Relaxed surfaces of BaIr3O6 (Cmcm)

Miller indices refer to the conventional cell with roughly a = 9.4 Å, b = 5.5 Å, c = 11.9 Å. A slab's termination, or an adsorbate's site, needn't be the most stable one. Unless it was free, the lattice is the bulk crystal's, which may come from another functional.

A (001) slab (4 Ba, 12 Ir and 24 O atoms, net moment 2.9 μB), relaxed in r2SCAN:
40
Lattice="5.4802 0 0 0.0074 9.4963 0 0 0 27.5365" pbc="T T F"
Ba 1.803 3.155 8.289
O 3.701 3.165 9.849
O 0.894 1.535 9.875
O 0.898 4.793 9.868
O 0.903 7.914 9.933
O 3.666 9.476 9.937
O 3.665 6.35 9.964
Ir 2.754 1.565 10.821
Ir 0.012 3.168 10.83
Ir 2.753 4.761 10.823
Ir 5.482 6.352 10.834
Ir 2.734 7.917 10.821
Ir 5.478 9.476 10.832
O 1.839 3.172 11.749
O 1.834 0.002 11.773
O 4.563 1.592 11.761
O 4.576 4.737 11.764
O 1.826 6.316 11.778
O 4.573 7.924 11.78
Ba 0.922 1.595 13.761
Ba 3.666 6.343 13.775
O 4.562 1.568 15.758
O 1.829 3.176 15.756
O 4.578 4.751 15.763
O 1.826 6.34 15.776
O 4.583 7.92 15.787
O 1.84 9.485 15.772
Ir 0.009 0.013 16.713
Ir 2.738 1.604 16.703
Ir 5.471 3.168 16.716
Ir 2.735 4.728 16.705
Ir 0.017 6.313 16.716
Ir 2.755 7.916 16.706
O 0.921 1.602 17.572
O 3.64 3.166 17.603
O 0.922 4.728 17.599
O 3.634 0.045 17.668
O 3.638 6.283 17.662
O 0.964 7.913 17.687
Ba 4.547 7.903 19.247

A (001) slab (2 Ba, 6 Ir and 12 O atoms, net moment 2.2 μB), relaxed in r2SCAN with the first 7 atoms held:
20
Lattice="5.4802 0 0 2.7364 4.7481 0 0 0 25.543" pbc="T T F"
Ir 0 0 10.834
Ir 2.735 1.58 10.834
Ir 5.482 3.168 10.834
O 0.921 1.583 11.775
O 3.646 3.174 11.759
O 6.385 4.74 11.775
Ba 4.563 1.587 13.768
Ba 3.657 3.156 8.258
O 1.843 0.027 9.865
O 4.583 1.553 9.871
O 7.273 3.165 9.865
O 0.918 1.586 15.771
O 3.646 3.175 15.771
O 6.385 4.745 15.771
Ir 2.734 1.585 16.733
Ir 5.478 3.171 16.733
Ir 2.737 4.748 16.733
O 1.826 0.002 17.582
O 4.564 1.585 17.565
O 7.303 3.167 17.582
